Relaxed structures from a DFT study of a free-standing 1.12 nm thick (110) film of Mo (Im-3m); 5 atomic layers, with 7.1 Cl atoms/nm² adsorbed in an ordered layer on the top face

They can include metastable forms, forms that only their symmetry keeps from distorting, and reference structures, such as a clean host or a free molecule. Many lattices were held, and may come from another functional.

A film (1 Cl and 10 Mo atoms), relaxed in PBEsol:
11
Lattice="1.821 2.5753 0 -3.642 2.5753 0 0 0 23.9" pbc="T T F"
Mo -3.513 2.49 7.669
Mo -0.79 2.496 7.673
Mo -1.695 1.204 9.754
Mo -2.609 3.782 9.763
Mo -3.526 2.499 11.96
Mo -0.793 2.498 11.977
Mo -1.721 1.223 14.162
Mo -2.632 3.799 14.197
Mo -3.49 2.474 16.258
Mo -0.884 2.563 16.366
Cl -1.055 0.752 18.192

A film (1 Cl and 10 Mo atoms), relaxed in r2SCAN:
11
Lattice="1.821 2.5753 0 -3.642 2.5753 0 0 0 23.9" pbc="T T F"
Mo -0.05 0.044 7.6
Mo -0.968 2.624 7.566
Mo -1.874 1.333 9.711
Mo 0.853 1.336 9.699
Mo -0.964 2.621 11.941
Mo -0.051 0.044 11.957
Mo -1.858 1.322 14.207
Mo 0.869 1.325 14.18
Mo -1.002 2.648 16.304
Mo -3.596 2.551 16.41
Cl 0.209 1.792 18.282
